Relaxed structures from a DFT study of Br2 adsorbed on Si(100)-(2×1), with one Cl on each dimer atom

They can include metastable forms and reference structures, such as a clean host or a free molecule. Learned potentials proposed many of the starting structures, and made any amorphous part.

A slab (Br2Cl8H16Si56), relaxed in r2SCAN+rVV10 with the first 32 atoms held:
82
Lattice="10.8715 0 0 0 10.8715 0 0 0 28" pbc="T T F"
H 0.805 0.805 5.004
H 6.24 0.804 5
H 1.913 1.913 5.004
H 7.35 1.914 5
H 3.523 3.523 5.004
H 8.958 3.522 5
H 4.63 4.63 5.004
H 10.068 4.632 5
H 0.804 6.24 5
H 6.241 6.241 5.004
H 7.348 7.348 5.004
H 1.914 7.35 5
H 3.522 8.958 5
H 8.959 8.959 5.004
H 4.632 10.068 5
H 10.066 10.066 5.004
Si 0 0 5.927
Si 5.436 0 5.927
Si 2.718 2.718 5.927
Si 8.154 2.718 5.927
Si 0 5.436 5.927
Si 5.436 5.436 5.927
Si 2.718 8.154 5.927
Si 8.154 8.154 5.927
Si 4.077 1.359 7.286
Si 9.513 1.359 7.286
Si 1.359 4.077 7.286
Si 6.795 4.077 7.286
Si 4.077 6.795 7.286
Si 9.513 6.795 7.286
Si 1.359 9.513 7.286
Si 6.795 9.513 7.286
Si 8.133 0.021 8.643
Si 5.458 2.696 8.642
Si 10.851 2.739 8.643
Si 8.176 5.414 8.642
Si 2.697 5.457 8.642
Si 0.022 8.132 8.642
Si 5.415 8.175 8.642
Si 2.74 10.85 8.642
Si 1.36 1.358 9.921
Si 4.078 4.077 9.921
Si 6.795 6.794 9.921
Si 9.514 9.512 9.921
Si 6.795 1.359 10.076
Si 9.513 4.077 10.076
Si 1.36 6.795 10.076
Si 4.077 9.512 10.076
Si 0.001 -0.001 11.243
Si 2.72 2.717 11.242
Si 5.437 5.435 11.243
Si 8.155 8.152 11.242
Si 5.437 -0.001 11.472
Si 8.155 2.717 11.472
Si 0.001 5.435 11.472
Si 2.719 8.153 11.473
Si 9.579 1.293 12.722
Si 4.012 1.423 12.723
Si 1.426 4.011 12.722
Si 6.731 4.141 12.723
Si 4.143 6.729 12.724
Si 9.449 6.86 12.723
Si 6.861 9.446 12.722
Si 1.294 9.578 12.724
Si 2.214 0.504 13.936
Si 0.504 2.215 13.934
Si 4.933 3.221 13.934
Si 3.222 4.932 13.937
Si 7.651 5.939 13.935
Si 5.94 7.65 13.937
Si 10.368 8.658 13.936
Si 8.657 10.367 13.934
Cl 2.706 0.011 15.874
Cl 0.009 2.713 15.866
Cl 5.432 2.716 15.87
Cl 2.727 5.426 15.873
Cl 8.155 5.44 15.87
Cl 5.446 8.146 15.873
Cl 10.86 8.166 15.874
Cl 8.159 10.862 15.866
Br 8.092 2.776 18.359
Br 9.585 1.279 19.236

A slab (Br2Cl8H16Si56), relaxed in r2SCAN+rVV10 with the first 32 atoms held:
82
Lattice="10.8715 0 0 0 10.8715 0 0 0 28" pbc="T T F"
H 0.805 0.805 5.004
H 6.24 0.804 5
H 1.913 1.913 5.004
H 7.35 1.914 5
H 3.523 3.523 5.004
H 8.958 3.522 5
H 4.63 4.63 5.004
H 10.068 4.632 5
H 0.804 6.24 5
H 6.241 6.241 5.004
H 7.348 7.348 5.004
H 1.914 7.35 5
H 3.522 8.958 5
H 8.959 8.959 5.004
H 4.632 10.068 5
H 10.066 10.066 5.004
Si 0 0 5.927
Si 5.436 0 5.927
Si 2.718 2.718 5.927
Si 8.154 2.718 5.927
Si 0 5.436 5.927
Si 5.436 5.436 5.927
Si 2.718 8.154 5.927
Si 8.154 8.154 5.927
Si 4.077 1.359 7.286
Si 9.513 1.359 7.286
Si 1.359 4.077 7.286
Si 6.795 4.077 7.286
Si 4.077 6.795 7.286
Si 9.513 6.795 7.286
Si 1.359 9.513 7.286
Si 6.795 9.513 7.286
Si 8.132 0.022 8.643
Si 5.458 2.696 8.643
Si 10.85 2.74 8.643
Si 8.176 5.414 8.643
Si 2.696 5.458 8.643
Si 0.022 8.132 8.643
Si 5.414 8.176 8.643
Si 2.74 10.85 8.643
Si 1.359 1.359 9.922
Si 4.077 4.077 9.922
Si 6.795 6.795 9.922
Si 9.513 9.513 9.922
Si 6.795 1.359 10.077
Si 9.513 4.077 10.077
Si 1.36 6.795 10.077
Si 4.077 9.513 10.077
Si 0 0 11.245
Si 2.718 2.718 11.244
Si 5.436 5.436 11.244
Si 8.154 8.154 11.243
Si 5.436 0 11.473
Si 8.154 2.719 11.473
Si 0 5.436 11.473
Si 2.719 8.153 11.475
Si 9.578 1.294 12.724
Si 4.012 1.425 12.724
Si 1.425 4.012 12.724
Si 6.73 4.143 12.725
Si 4.143 6.729 12.725
Si 9.447 6.86 12.724
Si 6.86 9.447 12.724
Si 1.294 9.578 12.726
Si 2.213 0.507 13.935
Si 0.502 2.217 13.937
Si 4.932 3.222 13.938
Si 3.221 4.932 13.938
Si 7.65 5.94 13.938
Si 5.94 7.651 13.938
Si 10.366 8.659 13.935
Si 8.655 10.37 13.937
Cl 2.717 0.015 15.873
Cl 0.009 2.712 15.873
Cl 5.427 2.728 15.874
Cl 2.727 5.427 15.871
Cl 8.145 5.445 15.874
Cl 5.446 8.145 15.871
Cl 10.857 8.154 15.872
Cl 8.161 10.864 15.873
Br 2.622 8.251 18.336
Br 4.091 6.773 19.285

A slab (Br2Cl8H16Si56), relaxed in r2SCAN+rVV10 with the first 32 atoms held:
82
Lattice="10.8715 0 0 0 10.8715 0 0 0 28" pbc="T T F"
H 0.805 0.805 5.004
H 6.24 0.804 5
H 1.913 1.913 5.004
H 7.35 1.914 5
H 3.523 3.523 5.004
H 8.958 3.522 5
H 4.63 4.63 5.004
H 10.068 4.632 5
H 0.804 6.24 5
H 6.241 6.241 5.004
H 7.348 7.348 5.004
H 1.914 7.35 5
H 3.522 8.958 5
H 8.959 8.959 5.004
H 4.632 10.068 5
H 10.066 10.066 5.004
Si 0 0 5.927
Si 5.436 0 5.927
Si 2.718 2.718 5.927
Si 8.154 2.718 5.927
Si 0 5.436 5.927
Si 5.436 5.436 5.927
Si 2.718 8.154 5.927
Si 8.154 8.154 5.927
Si 4.077 1.359 7.286
Si 9.513 1.359 7.286
Si 1.359 4.077 7.286
Si 6.795 4.077 7.286
Si 4.077 6.795 7.286
Si 9.513 6.795 7.286
Si 1.359 9.513 7.286
Si 6.795 9.513 7.286
Si 8.133 0.022 8.643
Si 5.458 2.697 8.642
Si 10.849 2.74 8.642
Si 8.176 5.414 8.643
Si 2.696 5.458 8.643
Si 0.023 8.132 8.642
Si 5.415 8.175 8.642
Si 2.74 10.849 8.643
Si 1.357 1.358 9.919
Si 4.077 4.078 9.921
Si 6.795 6.795 9.923
Si 9.514 9.512 9.92
Si 6.795 1.361 10.076
Si 9.514 4.077 10.078
Si 1.359 6.795 10.078
Si 4.077 9.51 10.076
Si 0 0 11.243
Si 2.716 2.718 11.239
Si 5.435 5.436 11.246
Si 8.157 8.153 11.242
Si 5.437 0 11.468
Si 8.155 2.72 11.474
Si 0.001 5.437 11.476
Si 2.718 8.152 11.475
Si 9.579 1.294 12.723
Si 4.008 1.421 12.714
Si 1.427 4.011 12.725
Si 6.732 4.146 12.726
Si 4.144 6.73 12.728
Si 9.445 6.859 12.728
Si 6.865 9.451 12.716
Si 1.294 9.578 12.724
Si 2.214 0.504 13.936
Si 0.504 2.215 13.936
Si 4.941 3.205 13.93
Si 3.233 4.922 13.936
Si 7.645 5.945 13.947
Si 5.939 7.663 13.932
Si 10.369 8.656 13.936
Si 8.659 10.368 13.937
Cl 5.449 2.652 15.842
Cl 5.429 8.21 15.846
Cl 2.704 0.014 15.873
Cl 0.003 2.714 15.869
Cl 2.698 5.411 15.877
Cl 8.132 5.455 15.884
Cl 10.867 8.158 15.87
Cl 8.171 10.858 15.874
Br 4.934 5.416 18.214
Br 6.684 5.569 19.693

A slab (Br2Cl8H16Si56), relaxed in r2SCAN+rVV10 with the first 32 atoms held:
82
Lattice="10.8715 0 0 0 10.8715 0 0 0 28" pbc="T T F"
H 0.805 0.805 5.004
H 6.24 0.804 5
H 1.913 1.913 5.004
H 7.35 1.914 5
H 3.523 3.523 5.004
H 8.958 3.522 5
H 4.63 4.63 5.004
H 10.068 4.632 5
H 0.804 6.24 5
H 6.241 6.241 5.004
H 7.348 7.348 5.004
H 1.914 7.35 5
H 3.522 8.958 5
H 8.959 8.959 5.004
H 4.632 10.068 5
H 10.066 10.066 5.004
Si 0 0 5.927
Si 5.436 0 5.927
Si 2.718 2.718 5.927
Si 8.154 2.718 5.927
Si 0 5.436 5.927
Si 5.436 5.436 5.927
Si 2.718 8.154 5.927
Si 8.154 8.154 5.927
Si 4.077 1.359 7.286
Si 9.513 1.359 7.286
Si 1.359 4.077 7.286
Si 6.795 4.077 7.286
Si 4.077 6.795 7.286
Si 9.513 6.795 7.286
Si 1.359 9.513 7.286
Si 6.795 9.513 7.286
Si 8.132 0.023 8.642
Si 5.457 2.697 8.643
Si 10.85 2.74 8.643
Si 8.176 5.414 8.642
Si 2.697 5.458 8.643
Si 0.022 8.132 8.642
Si 5.415 8.175 8.643
Si 2.74 10.85 8.642
Si 1.36 1.359 9.922
Si 4.077 4.077 9.923
Si 6.795 6.793 9.922
Si 9.513 9.514 9.921
Si 6.795 1.361 10.077
Si 9.513 4.077 10.077
Si 1.359 6.795 10.076
Si 4.078 9.514 10.076
Si 0 0.001 11.244
Si 2.717 2.719 11.245
Si 5.436 5.434 11.246
Si 8.154 8.155 11.241
Si 5.437 0.002 11.473
Si 8.155 2.718 11.475
Si 0.001 5.436 11.472
Si 2.718 8.155 11.472
Si 9.58 1.293 12.726
Si 4.012 1.425 12.726
Si 1.424 4.011 12.726
Si 6.734 4.144 12.728
Si 4.142 6.732 12.723
Si 9.45 6.863 12.719
Si 6.862 9.449 12.721
Si 1.295 9.58 12.723
Si 2.215 0.505 13.939
Si 0.503 2.215 13.942
Si 4.93 3.228 13.933
Si 3.219 4.937 13.937
Si 7.651 5.949 13.932
Si 5.938 7.655 13.933
Si 10.371 8.657 13.935
Si 8.659 10.365 13.936
Cl 2.71 0.005 15.873
Cl 0.004 2.706 15.876
Cl 5.397 2.714 15.881
Cl 2.726 5.429 15.874
Cl 8.148 5.46 15.868
Cl 5.443 8.149 15.869
Cl 10.867 8.159 15.869
Cl 8.163 10.857 15.869
Br 7.809 2.77 18.246
Br 9.562 2.087 19.553

A slab (Br2Cl8H16Si56), relaxed in r2SCAN+rVV10 with the first 32 atoms held:
82
Lattice="10.8715 0 0 0 10.8715 0 0 0 28" pbc="T T F"
H 0.805 0.805 5.004
H 6.24 0.804 5
H 1.913 1.913 5.004
H 7.35 1.914 5
H 3.523 3.523 5.004
H 8.958 3.522 5
H 4.63 4.63 5.004
H 10.068 4.632 5
H 0.804 6.24 5
H 6.241 6.241 5.004
H 7.348 7.348 5.004
H 1.914 7.35 5
H 3.522 8.958 5
H 8.959 8.959 5.004
H 4.632 10.068 5
H 10.066 10.066 5.004
Si 0 0 5.927
Si 5.436 0 5.927
Si 2.718 2.718 5.927
Si 8.154 2.718 5.927
Si 0 5.436 5.927
Si 5.436 5.436 5.927
Si 2.718 8.154 5.927
Si 8.154 8.154 5.927
Si 4.077 1.359 7.286
Si 9.513 1.359 7.286
Si 1.359 4.077 7.286
Si 6.795 4.077 7.286
Si 4.077 6.795 7.286
Si 9.513 6.795 7.286
Si 1.359 9.513 7.286
Si 6.795 9.513 7.286
Si 5.465 2.688 8.638
Si 10.855 2.736 8.64
Si 8.172 5.42 8.64
Si 2.689 5.465 8.639
Si 5.418 8.17 8.64
Si 2.734 10.853 8.64
Si 8.138 0.016 8.651
Si 0.014 8.14 8.652
Si 1.348 1.349 9.933
Si 4.077 4.076 9.894
Si 6.806 6.805 9.932
Si 9.511 9.514 9.957
Si 6.8 1.354 10.081
Si 9.517 4.081 10.058
Si 1.354 6.801 10.082
Si 4.073 9.509 10.058
Si 2.732 2.719 11.215
Si 5.434 5.423 11.215
Si -0.001 0.003 11.292
Si 8.151 8.155 11.292
Si 8.176 2.721 11.457
Si 10.852 5.446 11.469
Si 2.709 8.175 11.47
Si 5.431 10.849 11.458
Si 3.987 1.395 12.676
Si 1.395 3.968 12.667
Si 6.758 4.166 12.674
Si 4.188 6.759 12.668
Si 9.566 1.311 12.766
Si 9.456 6.863 12.78
Si 6.841 9.457 12.767
Si 1.291 9.571 12.782
Si 5.23 2.923 13.918
Si 2.821 5.334 13.905
Si 2.22 0.512 13.966
Si 0.506 2.221 13.971
Si 7.645 5.93 13.961
Si 5.936 7.644 13.973
Si 10.333 8.693 13.994
Si 8.64 10.384 13.973
Cl 1.652 6.503 15.072
Cl 6.274 1.879 15.336
Br 3.977 4.19 15.602
Cl 2.782 0.089 15.894
Cl 0.099 2.826 15.884
Cl 8.079 5.361 15.884
Cl 5.337 8.037 15.891
Cl 10.576 8.457 16.026
Cl 8.333 10.681 15.983
Br 2.995 5.195 17.953
